Relaxed point defects in In2SiO5 (C2/c)

Each is one defect in a periodic cell, named by the atoms that it adds and removes. Nearby atoms may have rearranged, and its site needn't be the most stable one. Unless it was free, the lattice is the bulk crystal's, which may come from another functional.

One interstitial In atom (In25O60Si12, charge +3), loosely relaxed in r2SCAN:
97
Lattice="-5.2814 0 8.8406 -6.8996 9.8459 0.0288 -6.8996 -9.8459 0.0288" pbc="T T T"
In -7.599 -1.444 0.061
In -7.59 4.962 0.14
O -3.073 -0.549 0.613
O -10.025 2.742 0.648
O -10.025 -3.837 0.808
O -7.611 0.618 1.025
O -7.608 7.086 1.02
O -7.73 -5.651 1.062
O -9.469 -1.331 1.148
O -2.456 1.85 1.238
O -6.422 3.549 1.239
O -9.46 5.178 1.208
O -6.632 -2.894 1.303
In -2.768 -2.543 1.336
O -13.481 0.149 1.265
In -9.934 -6.014 1.373
In -9.71 0.795 1.419
O -5.074 -5.526 1.588
Si -10.451 -2.507 1.674
Si -3.428 0.597 1.709
O -4.983 1.074 1.713
Si -10.382 3.934 1.686
O -11.994 -2.155 1.776
In -8.217 -3.951 2.247
O -4.437 -2.146 2.68
O -11.452 1.08 2.747
Si -5.978 -2.508 2.785
Si -13.005 0.594 2.752
Si -6.046 3.935 2.775
O -11.353 -5.528 2.877
In -6.725 0.794 3.042
In -6.491 -6.024 3.088
In -13.661 -2.545 3.122
O -9.801 -2.881 3.16
O -2.953 0.155 3.197
O -13.979 1.845 3.223
O -10.002 3.545 3.22
O -6.972 -1.336 3.302
O -6.969 5.179 3.252
O -8.698 -5.659 3.423
O -8.824 0.618 3.439
O -8.822 7.089 3.436
O -6.399 -3.838 3.655
O -13.35 -0.555 3.846
O -6.409 2.743 3.81
In -8.842 4.964 4.317
In -8.835 -1.438 4.405
In -8.801 -8.368 4.451
In -10.277 1.657 4.538
In -10.225 8.125 4.554
In -10.224 -5.057 4.731
O -5.765 0.573 5.034
O -12.634 -2.712 5.096
O -12.703 3.882 5.12
O -10.248 -7.158 5.391
O -10.294 6.011 5.416
O -5.248 -1.913 5.52
O -10.284 -0.457 5.457
O -9.154 -3.433 5.612
O -12.125 1.441 5.626
O -9.174 3.102 5.64
O -16.147 -0.257 5.744
O -12.089 -5.168 5.796
In -12.345 -0.7 5.804
In -5.458 2.536 5.778
In -12.354 5.841 5.869
Si -6.102 -0.633 6.063
O -7.692 5.577 6.107
Si -13.018 -3.863 6.175
O -7.685 -0.978 6.163
O -14.596 2.244 6.167
Si -13.026 2.674 6.176
Si -8.697 -3.862 7.126
O -14.028 -0.975 7.144
O -7.125 2.228 7.131
Si -8.692 2.673 7.127
Si -15.612 -0.631 7.237
O -14.023 5.575 7.19
In -9.359 5.842 7.429
O -9.631 -5.165 7.505
In -9.37 -0.696 7.501
In -16.267 2.536 7.525
O -5.558 -0.258 7.552
O -12.564 -3.435 7.69
O -9.597 1.446 7.68
O -12.546 3.1 7.664
O -16.47 -1.913 7.769
O -11.478 -7.151 7.92
O -11.43 -0.461 7.852
O -11.419 6.008 7.88
O -9.078 -2.71 8.207
O -8.998 3.886 8.18
O -15.957 0.573 8.265
In -11.492 -5.049 8.584
In -11.486 8.122 8.746
In -11.442 1.656 8.766
In -12.917 -8.378 8.85

One interstitial In atom (In25O60Si12, charge +1), loosely relaxed in r2SCAN:
97
Lattice="-5.2814 0 8.8406 -6.8996 9.8459 0.0288 -6.8996 -9.8459 0.0288" pbc="T T T"
In -7.597 -1.824 0.036
In -7.665 -8.126 0.184
In -7.668 5.526 0.243
In -8.092 3.058 0.524
O -10.052 -3.854 0.629
O -3.076 -0.552 0.608
O -10.25 2.745 0.771
O -7.751 -6.019 1.014
O -7.773 1.045 1.027
O -7.694 7.435 1.067
O -6.486 -3.141 1.245
O -9.365 -1.434 1.174
O -13.406 0.282 1.249
O -2.686 1.885 1.236
O -5.973 3.193 1.232
In -9.803 -5.84 1.4
In -2.917 -2.459 1.476
In -9.83 0.607 1.469
O -9.824 5.326 1.462
Si -10.338 -2.667 1.695
O -11.899 -2.19 1.719
Si -3.452 0.544 1.745
O -5.267 -5.646 1.797
O -5.068 0.682 1.777
Si -10.585 3.969 1.853
Si -5.94 3.869 2.701
O -11.341 -5.371 2.835
Si -6.087 -2.656 2.756
O -4.524 -2.227 2.836
Si -12.993 0.62 2.791
O -11.407 0.98 2.796
O -7.013 5.098 2.961
In -6.855 -5.817 3.143
In -13.608 -2.569 3.08
O -7.031 -1.377 3.116
In -6.759 0.766 3.092
O -9.835 -3.066 3.182
O -2.907 0.129 3.208
O -13.924 1.869 3.26
O -9.974 3.459 3.267
O -8.868 -6.061 3.507
O -8.829 0.505 3.456
O -8.77 7.085 3.52
O -6.471 -3.813 3.838
O -13.334 -0.603 3.8
O -6.339 2.743 3.806
In -8.81 -1.639 4.326
In -8.84 4.959 4.272
In -8.833 -8.206 4.368
In -10.239 -4.952 4.604
In -10.217 1.58 4.571
In -10.2 8.133 4.624
O -5.82 0.573 5.048
O -12.656 -2.766 5.063
O -12.712 3.839 5.146
O -12.143 1.311 5.43
O -10.3 5.945 5.439
O -10.284 -7.179 5.463
O -10.257 -0.61 5.457
O -5.158 -1.858 5.626
O -9.091 3.046 5.595
O -12.107 -5.205 5.656
O -9.261 -3.466 5.691
O -16.035 -0.19 5.704
In -12.323 -0.779 5.777
In -5.452 2.526 5.82
In -12.372 5.853 5.833
Si -13.03 -3.952 6.11
O -7.649 -1.088 6.095
Si -6.091 -0.621 6.109
Si -12.973 2.544 6.085
O -7.707 5.527 6.06
O -14.563 2.222 6.216
Si -8.655 2.667 7.109
O -14.05 5.66 7.149
Si -8.742 -3.89 7.176
O -13.955 -1.027 7.156
Si -15.526 -0.604 7.187
O -7.083 2.289 7.175
In -9.304 -0.809 7.436
O -9.495 1.322 7.517
In -16.331 2.535 7.486
In -9.399 5.831 7.45
O -12.566 -3.567 7.626
O -5.625 -0.147 7.591
O -12.302 2.693 7.551
O -9.625 -5.174 7.666
O -16.435 -1.856 7.67
O -11.464 -7.113 7.925
O -11.442 6.242 7.874
O -11.418 -0.636 7.957
O -9.072 -2.721 8.249
O -9.053 3.84 8.151
O -15.86 0.584 8.257
In -11.519 -5.037 8.78
In -11.169 1.349 8.772
In -11.39 8.328 8.751

One interstitial In atom (In25O60Si12, charge +2, atomic moments summing to 0.7 μB), loosely relaxed in r2SCAN:
97
Lattice="-5.2814 0 8.8406 -6.8996 9.8459 0.0288 -6.8996 -9.8459 0.0288" pbc="T T T"
In -7.623 -8.325 0.04
In -7.598 -1.457 0.069
In -7.587 4.966 0.142
O -3.095 -0.559 0.616
O -10.015 2.741 0.648
O -10.057 -3.832 0.778
O -7.742 -5.693 1.034
O -7.614 0.606 1.024
O -7.616 7.094 1.015
O -9.477 -1.339 1.162
O -2.471 1.841 1.24
O -6.431 3.54 1.241
O -9.453 5.177 1.218
O -6.598 -2.915 1.301
In -2.772 -2.545 1.342
O -13.473 0.151 1.263
In -9.955 -6.022 1.362
In -9.71 0.789 1.418
O -5.066 -5.527 1.589
Si -10.465 -2.518 1.674
Si -3.438 0.588 1.71
O -4.992 1.069 1.711
Si -10.376 3.931 1.687
O -12.007 -2.153 1.763
In -8.217 -3.978 2.236
O -4.426 -2.152 2.697
O -11.442 1.071 2.749
Si -5.967 -2.519 2.787
Si -12.995 0.587 2.751
Si -6.054 3.931 2.775
O -11.364 -5.526 2.875
In -6.722 0.789 3.044
In -6.476 -6.026 3.1
In -13.661 -2.545 3.116
O -9.836 -2.911 3.161
O -2.963 0.152 3.198
O -13.963 1.839 3.222
O -9.995 3.538 3.219
O -6.978 5.177 3.244
O -6.957 -1.341 3.296
O -8.689 -5.695 3.437
O -8.818 0.606 3.439
O -8.816 7.094 3.444
O -6.375 -3.833 3.683
O -13.335 -0.562 3.844
O -6.417 2.742 3.812
In -8.844 4.966 4.319
In -8.811 -8.323 4.421
In -8.836 -1.456 4.394
In -10.27 1.644 4.541
In -10.216 8.139 4.565
In -10.231 -5.047 4.721
O -5.766 0.58 5.036
O -12.641 -2.713 5.095
O -12.681 3.881 5.131
O -10.256 -7.146 5.392
O -10.29 6.016 5.418
O -10.285 -0.469 5.45
O -9.146 -3.427 5.61
O -5.226 -1.892 5.561
O -12.118 1.438 5.639
O -9.168 3.099 5.631
O -16.13 -0.226 5.734
O -12.097 -5.164 5.795
In -12.347 -0.704 5.809
In -5.459 2.541 5.786
In -12.351 5.854 5.866
Si -6.103 -0.617 6.075
O -7.696 5.578 6.111
Si -13.023 -3.862 6.179
O -7.684 -0.978 6.154
O -14.591 2.254 6.162
Si -13.02 2.674 6.18
Si -8.692 -3.861 7.123
O -14.03 -0.977 7.149
O -7.126 2.249 7.138
Si -8.695 2.675 7.122
Si -15.611 -0.617 7.226
O -14.019 5.576 7.19
In -9.362 5.856 7.435
O -9.621 -5.162 7.506
In -9.367 -0.702 7.492
In -16.258 2.541 7.517
O -5.583 -0.225 7.567
O -12.57 -3.429 7.693
O -16.489 -1.892 7.738
O -9.599 1.44 7.663
O -12.548 3.098 7.672
O -11.462 -7.143 7.913
O -11.429 -0.471 7.853
O -11.424 6.017 7.882
O -9.072 -2.712 8.206
O -9.028 3.882 8.172
O -15.95 0.58 8.266
In -11.484 -5.045 8.587
In -11.498 8.141 8.736
In -11.444 1.643 8.761

O in place of one Si atom (In24O61Si11, charge +2), loosely relaxed in r2SCAN:
96
Lattice="-5.2814 0 8.8406 -6.8996 9.8459 0.0288 -6.8996 -9.8459 0.0288" pbc="T T T"
In -7.609 -8.186 0.12
In -7.635 -1.624 0.196
O -3.212 -0.51 0.614
O -10.024 -3.841 0.663
O -9.804 3.005 0.85
O -7.554 -6.012 1.05
O -7.653 0.539 1.06
O -8.462 5.968 1.113
O -7.77 7.33 1.104
O -6.427 -3.102 1.228
O -2.558 1.905 1.191
O -6.51 3.407 1.237
O -9.526 -1.39 1.273
O -13.409 0.185 1.262
In -9.695 -5.82 1.393
In -3.037 -2.411 1.453
In -9.697 0.768 1.516
O -11.94 3.876 1.633
Si -10.43 -2.672 1.73
O -12.031 -2.35 1.7
Si -3.479 0.664 1.707
O -5.054 1.046 1.742
O -10.393 3.969 1.761
O -11.395 -5.54 2.744
Si -6.068 3.887 2.731
Si -6.096 -2.679 2.761
Si -12.952 0.6 2.779
O -11.377 1.034 2.8
O -4.543 -2.202 2.855
In -6.738 -5.89 3.111
In -6.741 0.719 3.093
O -10.027 3.62 3.09
O -9.974 -3.085 3.237
In -13.636 -2.565 3.164
O -7.066 -1.45 3.187
O -2.969 0.196 3.179
O -6.97 5.153 3.249
O -13.901 1.842 3.252
O -8.817 -6.003 3.437
O -8.809 0.554 3.525
O -8.856 7.141 3.479
O -6.384 -3.905 3.782
O -13.269 -0.603 3.82
O -6.407 2.709 3.797
In -8.861 -8.148 4.31
In -8.87 -1.661 4.34
In -8.831 5.03 4.331
In -10.274 -4.963 4.532
In -10.228 8.213 4.65
In -10.277 1.437 4.684
O -12.74 -2.734 5.135
O -5.791 0.543 5.07
O -12.603 3.806 5.098
O -10.314 -7.106 5.389
O -10.318 -0.65 5.453
O -9.217 3.093 5.536
O -10.27 6.029 5.475
O -12.192 1.305 5.591
O -12.083 -5.16 5.73
O -9.19 -3.533 5.687
O -5.205 -1.886 5.675
O -16.097 -0.124 5.767
In -5.491 2.551 5.777
In -12.344 5.837 5.797
In -12.386 -0.794 5.879
O -7.715 -1.059 6.102
Si -6.148 -0.633 6.128
O -14.627 2.325 6.109
Si -13.031 2.596 6.092
O -7.713 5.493 6.147
Si -13.045 -3.928 6.186
O -7.166 2.278 7.123
Si -8.739 2.695 7.076
O -14.018 5.394 7.109
Si -8.665 -3.941 7.17
O -14.034 -1.001 7.246
Si -15.583 -0.523 7.265
In -16.331 2.59 7.418
In -9.372 -0.764 7.454
O -9.678 1.405 7.476
In -9.369 5.878 7.501
O -5.708 -0.228 7.645
O -12.522 2.886 7.614
O -9.576 -5.172 7.748
O -12.601 -3.493 7.691
O -16.517 -1.786 7.727
O -11.473 -7.136 7.844
O -11.434 -0.606 7.932
O -11.467 6.061 7.916
O -8.949 -2.737 8.232
O -9.085 3.853 8.167
O -15.816 0.733 8.311
In -11.481 -4.975 8.701
In -12.749 4.632 8.72
In -11.468 8.18 8.732
In -11.439 1.478 8.775

O in place of one Si atom (In24O61Si11, charge -2), loosely relaxed in r2SCAN:
96
Lattice="-5.2814 0 8.8406 -6.8996 9.8459 0.0288 -6.8996 -9.8459 0.0288" pbc="T T T"
In -7.566 -8.169 0.121
In -7.595 -1.617 0.123
O -9.419 2.7 0.23
In -8.06 4.412 0.2
O -10.038 -3.844 0.626
O -3.181 -0.566 0.643
O -7.629 -5.988 1.011
O -7.522 0.472 1.011
O -7.639 7.523 1.144
O -9.42 -1.375 1.227
O -13.376 0.285 1.249
O -2.523 1.893 1.17
O -6.516 -3.065 1.288
In -9.604 0.892 1.324
O -6.524 3.392 1.274
In -9.712 -5.817 1.356
In -2.772 -2.548 1.402
Si -10.336 -2.645 1.686
O -11.901 -2.245 1.73
Si -3.429 0.64 1.689
O -4.993 1.074 1.704
O -9.234 5.29 1.667
O -5.092 -5.253 1.953
O -11.115 3.437 2.144
O -11.368 -5.504 2.727
Si -12.898 0.643 2.749
O -11.29 0.881 2.729
Si -6.044 3.92 2.736
Si -6.049 -2.647 2.8
O -4.484 -2.21 2.792
In -6.79 -5.779 3.134
In -13.617 -2.511 3.068
In -6.662 0.765 3.053
O -9.833 -3.081 3.185
O -6.954 -1.358 3.238
O -2.962 0.254 3.194
O -6.93 5.18 3.245
O -13.804 1.915 3.258
O -8.838 -6.02 3.441
O -8.734 0.645 3.406
O -10.516 3.502 3.444
O -8.769 7.258 3.577
O -13.273 -0.53 3.82
O -6.291 2.724 3.812
O -6.464 -3.772 3.895
In -9.04 5.107 3.873
In -8.807 -1.586 4.28
In -8.795 -8.175 4.351
In -10.262 -4.948 4.54
In -10.239 1.543 4.533
In -10.277 8.175 4.622
O -12.683 -2.714 5.103
O -5.719 0.561 5.065
O -12.827 3.872 5.147
O -10.255 -0.582 5.379
O -10.341 5.946 5.359
O -10.211 -7.082 5.467
O -12.083 1.367 5.589
O -9.148 3.029 5.566
O -12.098 -5.144 5.683
O -9.194 -3.496 5.667
O -5.21 -1.897 5.7
O -16.128 -0.18 5.725
In -12.354 -0.749 5.811
In -5.386 2.563 5.817
In -12.38 5.796 5.957
Si -13.08 -3.91 6.144
O -7.682 -0.999 6.095
Si -6.103 -0.605 6.131
Si -12.997 2.599 6.119
O -7.744 5.554 6.076
O -14.549 2.126 6.154
O -7.092 2.254 7.119
Si -8.675 2.651 7.069
Si -8.752 -3.907 7.178
O -14.047 -0.973 7.198
Si -15.636 -0.612 7.219
O -14.116 5.423 7.243
In -9.451 5.765 7.384
In -9.343 -0.74 7.455
O -16.533 -1.922 7.626
O -5.64 -0.19 7.627
O -9.578 1.379 7.589
In -16.178 2.582 7.58
O -12.375 3.004 7.562
O -9.692 -5.123 7.694
O -12.582 -3.496 7.658
O -11.423 -0.6 7.821
O -11.392 -7.112 7.906
O -11.538 5.922 7.961
O -9.019 -2.696 8.212
O -9.015 3.818 8.153
O -16.043 0.528 8.3
In -11.411 1.563 8.747
In -11.462 8.107 8.734
In -11.476 -4.938 8.794

O in place of one Si atom (In24O61Si11, charge -4), loosely relaxed in r2SCAN:
96
Lattice="-5.2814 0 8.8406 -6.8996 9.8459 0.0288 -6.8996 -9.8459 0.0288" pbc="T T T"
In -7.466 -8.181 0.078
In -6.12 -4.504 0.107
In -7.768 -1.335 0.174
O -9.427 2.764 0.237
In -8.059 4.427 0.201
O -9.996 -3.8 0.635
O -3.161 -0.569 0.619
O -7.38 -6.019 0.863
O -7.612 0.644 1.078
O -2.452 1.906 1.133
O -7.743 7.463 1.144
O -6.482 3.426 1.238
In -9.5 -5.762 1.321
O -6.913 -2.788 1.283
O -9.586 -1.261 1.288
O -13.329 0.241 1.264
In -2.894 -2.603 1.448
In -9.733 1.099 1.488
Si -10.38 -2.616 1.703
O -11.984 -2.372 1.732
Si -3.383 0.659 1.651
O -4.958 1.072 1.678
O -9.303 5.23 1.662
O -5.242 -4.254 2.004
O -11.431 3.084 2.281
O -11.321 -5.531 2.684
Si -6.021 -2.818 2.711
Si -6 3.9 2.721
O -4.539 -2.003 2.767
Si -12.896 0.547 2.792
O -11.277 0.552 2.894
In -6.377 -5.826 3
In -13.71 -2.584 3.079
In -6.63 0.663 3.073
O -9.877 -3.055 3.201
O -2.9 0.301 3.161
O -6.97 5.099 3.245
O -8.621 -5.921 3.307
O -6.887 -1.418 3.324
O -13.762 1.866 3.255
O -10.333 3.12 3.266
O -8.695 0.579 3.528
O -8.857 7.182 3.594
O -13.412 -0.589 3.85
O -6.228 2.659 3.755
In -9.185 4.964 3.811
O -6.544 -3.758 4.003
In -8.719 -8.074 4.259
In -8.747 -1.619 4.284
In -10.175 -4.956 4.443
In -10.214 1.444 4.649
In -10.312 8.248 4.581
O -12.708 -2.751 5.038
O -5.694 0.522 5.102
O -12.676 3.825 5.121
O -10.146 -6.984 5.307
O -10.361 5.847 5.357
O -10.26 -0.692 5.457
O -12.083 -5.163 5.619
O -12.107 1.3 5.619
O -9.123 3.043 5.572
O -9.217 -3.529 5.683
O -16.19 -0.141 5.748
O -5.159 -1.907 5.768
In -12.378 -0.822 5.816
In -5.325 2.551 5.754
In -12.422 5.8 5.932
Si -13.037 -3.935 6.124
O -7.679 -1.042 6.143
O -14.539 2.193 6.129
Si -12.966 2.589 6.11
Si -6.101 -0.639 6.165
O -7.703 5.558 6.157
O -7.055 2.263 7.098
Si -8.625 2.673 7.07
Si -8.813 -3.948 7.192
O -14.096 -0.956 7.17
Si -15.692 -0.585 7.235
O -14.162 5.412 7.264
In -9.448 5.769 7.37
In -9.376 -0.746 7.481
O -12.471 -3.378 7.551
O -9.557 1.403 7.561
In -16.155 2.59 7.57
O -12.37 3.01 7.556
O -11.303 -7.463 7.671
O -9.768 -5.152 7.725
O -16.563 -1.91 7.653
O -5.697 -0.259 7.682
O -11.472 -0.483 7.87
O -11.556 5.905 7.954
O -9.133 -2.735 8.233
O -8.949 3.836 8.171
O -15.986 0.559 8.334
In -11.396 1.61 8.772
In -11.516 8.05 8.763

O in place of one Si atom (In24O61Si11, charge +1, atomic moments summing to 0.9 μB), loosely relaxed in r2SCAN:
96
Lattice="-5.2814 0 8.8406 -6.8996 9.8459 0.0288 -6.8996 -9.8459 0.0288" pbc="T T T"
In -7.628 -8.195 0.109
In -7.668 -1.599 0.192
O -10.059 -3.846 0.665
O -3.294 -0.625 0.675
O -9.532 2.936 0.72
O -7.663 -6.078 0.945
O -7.637 0.516 1.058
O -8.431 6.059 1.1
O -7.804 7.414 1.118
O -2.586 1.827 1.174
O -6.502 3.399 1.242
O -6.632 -3.006 1.316
O -9.553 -1.375 1.284
O -13.406 0.186 1.252
In -9.718 -5.858 1.36
In -3.193 -2.593 1.45
In -9.681 0.79 1.497
Si -10.442 -2.67 1.731
O -12.04 -2.34 1.718
Si -3.503 0.596 1.72
O -9.894 3.909 1.705
O -5.126 -5.135 1.777
O -5.066 1.035 1.762
O -11.381 -5.564 2.73
Si -6.062 3.898 2.732
Si -6.183 -2.664 2.832
Si -12.946 0.62 2.753
O -11.382 1.103 2.759
O -4.612 -2.214 2.89
In -6.693 -5.828 3
O -9.534 3.443 2.969
In -6.756 0.74 3.109
O -9.983 -3.094 3.237
In -13.668 -2.543 3.162
O -2.993 0.186 3.212
O -13.883 1.871 3.219
O -6.943 5.175 3.24
O -7.052 -1.382 3.316
O -8.786 -6.006 3.402
O -8.824 0.545 3.508
O -8.884 7.098 3.495
O -13.244 -0.577 3.811
O -6.4 2.724 3.807
O -6.545 -3.834 3.893
In -8.837 -8.125 4.261
In -8.825 5.001 4.345
In -8.87 -1.686 4.365
In -10.256 -4.979 4.507
In -10.24 8.215 4.636
In -10.272 1.445 4.654
O -12.603 3.813 5.044
O -5.825 0.56 5.095
O -12.762 -2.728 5.15
O -10.298 -7.12 5.364
O -10.314 -0.645 5.451
O -10.289 5.984 5.484
O -12.159 1.307 5.602
O -9.253 3.071 5.572
O -12.081 -5.161 5.679
O -9.218 -3.534 5.68
O -5.194 -1.875 5.695
O -16.089 -0.137 5.755
In -5.475 2.558 5.794
In -12.368 5.833 5.795
In -12.387 -0.791 5.877
Si -6.159 -0.633 6.141
O -14.599 2.289 6.091
Si -13.012 2.613 6.051
Si -13.025 -3.941 6.198
O -7.723 -1.082 6.152
O -7.7 5.487 6.169
O -7.171 2.289 7.11
Si -8.748 2.673 7.093
O -14.038 5.404 7.117
Si -8.7 -3.982 7.153
O -14.047 -1.016 7.241
Si -15.603 -0.547 7.255
In -16.308 2.554 7.391
In -9.387 -0.785 7.486
O -9.64 1.373 7.546
In -9.394 5.852 7.499
O -12.472 2.909 7.564
O -9.591 -5.234 7.688
O -12.533 -3.516 7.69
O -16.532 -1.808 7.717
O -5.717 -0.223 7.654
O -11.447 -7.184 7.847
O -11.455 -0.594 7.915
O -11.495 6.05 7.931
O -9.051 -2.802 8.226
O -9.119 3.832 8.175
O -15.84 0.698 8.302
In -12.801 4.618 8.74
In -11.481 8.163 8.735
In -11.456 -4.976 8.793
In -11.432 1.482 8.78

O in place of one Si atom (In24O61Si11, charge -1, atomic moments summing to 0.9 μB), loosely relaxed in r2SCAN:
96
Lattice="-5.2814 0 8.8406 -6.8996 9.8459 0.0288 -6.8996 -9.8459 0.0288" pbc="T T T"
In -7.586 -8.189 0.114
In -7.594 -1.612 0.131
In -7.838 4.716 0.219
O -9.546 2.793 0.398
O -10.047 -3.846 0.629
O -3.136 -0.563 0.646
O -7.606 -5.973 1.045
O -7.563 0.519 1.001
O -7.611 7.304 1.062
O -9.42 -1.384 1.231
O -2.532 1.9 1.165
O -6.489 -3.086 1.258
O -13.421 0.242 1.27
O -6.487 3.442 1.258
In -9.71 -5.816 1.361
In -2.777 -2.562 1.402
In -9.635 0.845 1.373
Si -10.34 -2.651 1.695
O -11.904 -2.232 1.73
Si -3.433 0.64 1.687
O -5.005 1.052 1.684
O -9.239 5.255 1.676
O -5.006 -5.316 1.925
O -11.153 3.34 2.143
O -11.354 -5.498 2.743
Si -6.026 3.919 2.74
Si -6.042 -2.647 2.77
O -4.479 -2.207 2.773
Si -12.927 0.623 2.766
O -11.318 0.855 2.754
In -6.679 0.755 3.044
In -6.798 -5.781 3.13
In -13.602 -2.515 3.063
O -9.843 -3.084 3.194
O -6.967 -1.375 3.208
O -2.975 0.267 3.198
O -6.918 5.179 3.248
O -13.812 1.913 3.262
O -8.749 0.611 3.432
O -10.455 3.428 3.363
O -8.839 -6.028 3.455
O -8.759 7.283 3.53
O -13.307 -0.539 3.841
O -6.297 2.714 3.796
O -6.433 -3.795 3.852
In -9.004 5.115 3.899
In -8.811 -1.601 4.296
In -8.808 -8.163 4.362
In -10.261 -4.948 4.554
In -10.248 1.497 4.58
In -10.268 8.199 4.595
O -12.67 -2.717 5.092
O -5.731 0.554 5.056
O -12.79 3.864 5.139
O -10.326 5.963 5.335
O -10.268 -0.594 5.402
O -10.23 -7.086 5.481
O -9.156 3.046 5.538
O -12.102 1.376 5.642
O -12.103 -5.153 5.691
O -9.18 -3.499 5.671
O -5.206 -1.899 5.684
O -16.125 -0.17 5.728
In -12.362 -0.754 5.829
In -5.402 2.554 5.805
In -12.367 5.803 5.914
O -7.751 5.559 6.031
Si -13.083 -3.91 6.125
O -7.686 -1.007 6.098
Si -6.107 -0.613 6.123
Si -13.016 2.623 6.15
O -14.577 2.175 6.177
Si -8.681 2.664 7.048
O -7.102 2.251 7.106
Si -8.736 -3.904 7.183
O -14.044 -0.985 7.197
Si -15.628 -0.606 7.218
O -14.089 5.453 7.24
In -9.417 5.783 7.374
In -9.344 -0.734 7.474
O -12.62 -3.498 7.649
O -16.532 -1.906 7.638
O -5.641 -0.198 7.622
O -9.598 1.397 7.56
In -16.207 2.593 7.579
O -12.476 3.027 7.625
O -9.683 -5.121 7.698
O -11.413 -7.113 7.921
O -11.422 -0.592 7.85
O -11.508 5.913 7.927
O -9.003 3.833 8.136
O -9.012 -2.696 8.221
O -15.994 0.554 8.299
In -11.5 -4.939 8.749
In -11.424 1.59 8.745
In -11.457 8.129 8.737

O in place of one Si atom (In24O61Si11, charge -3, atomic moments summing to 0.9 μB), loosely relaxed in r2SCAN:
96
Lattice="-5.2814 0 8.8406 -6.8996 9.8459 0.0288 -6.8996 -9.8459 0.0288" pbc="T T T"
In -7.489 -8.183 0.072
In -6.168 -4.535 0.107
In -7.731 -1.388 0.1
O -9.511 2.777 0.315
In -8.097 4.419 0.273
O -10.01 -3.808 0.617
O -3.147 -0.592 0.625
O -7.441 -6.019 0.874
O -7.567 0.598 1.013
O -2.468 1.895 1.111
O -7.719 7.371 1.131
O -6.488 3.424 1.239
In -9.557 -5.786 1.301
O -6.873 -2.79 1.264
O -9.542 -1.29 1.26
O -13.365 0.233 1.271
In -9.665 0.965 1.412
In -2.863 -2.632 1.477
Si -3.381 0.644 1.643
Si -10.367 -2.624 1.69
O -11.964 -2.334 1.719
O -4.953 1.066 1.652
O -9.307 5.186 1.813
O -5.327 -4.336 2.052
O -11.401 3.143 2.436
O -11.305 -5.546 2.669
Si -6.026 -2.823 2.72
Si -5.986 3.895 2.714
O -4.52 -2.073 2.771
Si -12.9 0.578 2.779
O -11.278 0.667 2.845
In -6.607 0.674 3.044
In -6.559 -5.754 3.061
In -13.663 -2.548 3.066
O -9.865 -3.071 3.188
O -2.909 0.301 3.16
O -13.745 1.911 3.244
O -8.685 -5.948 3.321
O -6.86 -1.397 3.302
O -6.902 5.128 3.255
O -8.682 0.602 3.445
O -10.461 3.251 3.371
O -8.797 7.247 3.621
O -6.218 2.662 3.755
O -13.375 -0.555 3.851
O -6.627 -3.698 4.036
In -9.013 5.075 3.99
In -8.728 -8.105 4.284
In -8.69 -1.689 4.29
In -10.201 -4.956 4.456
In -10.157 1.388 4.643
In -10.318 8.247 4.584
O -12.685 -2.739 5.037
O -5.692 0.525 5.097
O -12.729 3.859 5.129
O -10.136 -6.987 5.342
O -10.222 -0.701 5.407
O -10.371 5.897 5.375
O -9.112 3.043 5.517
O -12.084 -5.163 5.617
O -12.064 1.339 5.596
O -9.222 -3.545 5.706
O -16.195 -0.124 5.735
O -5.161 -1.903 5.772
In -12.346 -0.798 5.79
In -5.313 2.543 5.762
O -7.735 5.545 6.047
In -12.439 5.813 5.958
Si -13.053 -3.936 6.093
O -7.674 -1.046 6.135
O -14.526 2.162 6.135
Si -12.961 2.598 6.107
Si -6.098 -0.631 6.162
Si -8.623 2.677 7.03
O -14.084 -0.953 7.129
O -7.056 2.272 7.072
Si -8.823 -3.961 7.221
Si -15.678 -0.586 7.208
O -14.174 5.391 7.314
In -9.457 5.79 7.383
In -9.35 -0.762 7.478
O -9.557 1.402 7.507
O -12.567 -3.415 7.562
O -16.553 -1.903 7.639
In -16.163 2.582 7.564
O -12.402 3.011 7.57
O -11.312 -7.444 7.702
O -5.708 -0.259 7.685
O -9.79 -5.157 7.756
O -11.442 -0.511 7.814
O -11.55 5.918 7.951
O -8.958 3.84 8.125
O -9.134 -2.75 8.265
O -15.969 0.552 8.315
In -11.376 1.61 8.738
In -11.526 8.043 8.744
